Relaxed crystal structures

NiFe2SiO6 (R3), relaxed in r2SCAN+U:
{"group": "R3", "cell": {"a": 4.945, "c": 13.271}, "sites": [["Fe", "3a", 0, 0, 0.642], ["Fe", "3a", 0, 0, 0.3634], ["Ni", "3a", 0, 0, 0.1561], ["Si", "3a", 0, 0, 0.85], ["O", "9b", 0.3467, 0.0401, 0.2524], ["O", "9b", 0.7229, 0.0155, 0.7614]]}
